Relaxed crystal structures

Ga(OH)2F (P212121), relaxed in vdW-DF3-opt2:
{"group": "P2_12_12_1", "cell": {"a": 5.079, "b": 5.246, "c": 7.37}, "sites": [["Ga", "4a", 0.7508, -0.0017, -0.0007], ["F", "4a", 0.3772, 0.4577, 0.2508], ["O", "4a", 0.9176, 0.3282, 0.067], ["O", "4a", 0.9125, 0.3301, 0.434], ["H", "4a", 0.9008, 0.3409, 0.2029], ["H", "4a", 0.7821, 0.4618, 0.4779]]}

Ga(OH)2F (P-1), relaxed in vdW-DF3-opt2:
{"group": "P-1", "cell": {"a": 6.422, "b": 6.422, "c": 6.448, "alpha": 109.33, "beta": 110.15, "gamma": 109.3}, "sites": [["Ga", "1h", 0.5, 0.5, 0.5], ["Ga", "1d", 0.5, 0, 0], ["Ga", "1c", 0, 0.5, 0], ["Ga", "1b", 0, 0, 0.5], ["O", "2i", 0.493, 0.1815, 0.3131], ["O", "2i", 0.1335, 0.8137, 0.318], ["O", "2i", 0.3112, 0.4884, 0.1752], ["O", "2i", 0.3179, 0.1423, 0.8222], ["H", "2i", 0.3487, 0.0457, 0.3031], ["H", "2i", 0.2581, 0.8034, 0.4547], ["H", "2i", 0.3015, 0.3426, 0.0407], ["H", "2i", 0.4539, 0.2739, 0.8191], ["F", "2i", 0.1805, 0.2954, 0.4774], ["F", "2i", 0.8156, 0.2935, 0.1154]]}

Ga(NH2)F2 (Cc), relaxed in vdW-DF3-opt2:
{"group": "Cc", "cell": {"a": 8.312, "b": 5.444, "c": 5.47, "beta": 119.24}, "sites": [["Ga", "4a", 0, 0.313, 0], ["N", "4a", 0.936, 0.3779, 0.2923], ["F", "4a", 0.0864, 0.1014, 0.8229], ["F", "4a", 0.2611, 0.3661, 0.278], ["H", "4a", 0.9878, 0.2388, 0.4388], ["H", "4a", 0.795, 0.3623, 0.2049]]}

Al(NH2)F2 (Cc), relaxed in vdW-DF3-opt2:
{"group": "Cc", "cell": {"a": 8.481, "b": 5.209, "c": 5.269, "beta": 122.89}, "sites": [["Al", "4a", 0, 0.2659, 0], ["N", "4a", 0.9453, 0.4141, 0.2803], ["F", "4a", 0.0557, 0.0574, 0.7662], ["F", "4a", 0.2527, 0.346, 0.2453], ["H", "4a", 0.9972, 0.2879, 0.4579], ["H", "4a", 0.8027, 0.3922, 0.1767]]}

Ga(NH2)F2 (P212121), relaxed in vdW-DF3-opt2:
{"group": "P2_12_12_1", "cell": {"a": 5.333, "b": 5.656, "c": 7.417}, "sites": [["Ga", "4a", 0.7566, 0.0602, 0.0056], ["N", "4a", 0.9188, 0.3586, 0.0702], ["F", "4a", 0.9835, 0.3444, 0.4487], ["F", "4a", 0.3656, 0.475, 0.2494], ["H", "4a", 0.9186, 0.364, 0.2099], ["H", "4a", 0.8007, 0.4933, 0.0291]]}

Ga(OH)2F (C2), relaxed in vdW-DF3-opt2:
{"group": "C2", "cell": {"a": 8.975, "b": 5.079, "c": 5.366, "beta": 124.8}, "sites": [["Ga", "4c", 0.7492, 0, 0.7454], ["F", "2a", 0, 0.1428, 0], ["F", "2b", 0, 0.3645, 0.5], ["O", "4c", 0.6807, 0.1851, -0.0076], ["O", "4c", 0.8243, 0.8108, 0.5126], ["H", "4c", 0.6862, 0.0471, 0.1264], ["H", "4c", 0.9568, 0.7901, 0.6664]]}

Ga(NH2)F2 (Pnma), relaxed in vdW-DF3-opt2:
{"group": "Pnma", "cell": {"a": 5.927, "b": 4.021, "c": 9.985}, "sites": [["Ga", "4c", 0.0946, 0.25, 0.1883], ["N", "4c", 0.275, 0.25, 0.3488], ["F", "4c", 0.2903, 0.25, 0.0459], ["F", "4c", 0.0899, 0.75, 0.1876], ["H", "8d", 0.237, 0.0456, 0.4077]]}

Ga(OH)2F (P-1), relaxed in vdW-DF3-opt2:
{"group": "P-1", "cell": {"a": 7.405, "b": 7.403, "c": 7.323, "alpha": 89.98, "beta": 90.38, "gamma": 89.94}, "sites": [["Ga", "1a", 0, 0, 0], ["Ga", "1b", 0, 0, 0.5], ["Ga", "1c", 0, 0.5, 0], ["Ga", "1d", 0.5, 0, 0], ["Ga", "1e", 0.5, 0.5, 0], ["Ga", "1f", 0.5, 0, 0.5], ["Ga", "1g", 0, 0.5, 0.5], ["Ga", "1h", 0.5, 0.5, 0.5], ["F", "2i", 0.2502, 0.0695, 0.9547], ["F", "2i", 0.2537, 0.4302, 0.9544], ["F", "2i", 0.247, 0.952, 0.5785], ["F", "2i", 0.2512, 0.5474, 0.5786], ["O", "2i", 0.0678, 0.2514, 0.4367], ["O", "2i", 0.4337, 0.2486, 0.4278], ["O", "2i", 0.5602, 0.249, 0.0867], ["O", "2i", 0.9424, 0.251, 0.0851], ["O", "2i", 0.0723, 0.9287, 0.2495], ["O", "2i", 0.4348, 0.9254, 0.251], ["O", "2i", 0.4292, 0.5721, 0.2511], ["O", "2i", 0.0677, 0.5739, 0.2495], ["H", "2i", 0.2035, 0.2509, 0.4303], ["H", "2i", 0.4739, 0.2499, 0.2962], ["H", "2i", 0.6938, 0.2489, 0.1081], ["H", "2i", 0.983, 0.2502, 0.2156], ["H", "2i", 0.2084, 0.9356, 0.2499], ["H", "2i", 0.4458, 0.7891, 0.25], ["H", "2i", 0.2928, 0.5657, 0.2502], ["H", "2i", 0.0547, 0.71, 0.2498]]}

Ga(OH)2F (P21/c), relaxed in vdW-DF3-opt2:
{"group": "P2_1/a", "cell": {"a": 5.067, "b": 9.138, "c": 4.687, "beta": 85.63}, "sites": [["Ga", "4e", 0.5524, 0.1566, 0.0258], ["O", "4e", 0.3347, 0.0058, 0.2201], ["O", "4e", 0.3721, 0.3241, 0.2321], ["F", "4e", 0.2564, 0.203, 0.7668], ["H", "4e", 0.1465, 0.0359, 0.2343], ["H", "4e", 0.3298, 0.2965, 0.4348]]}
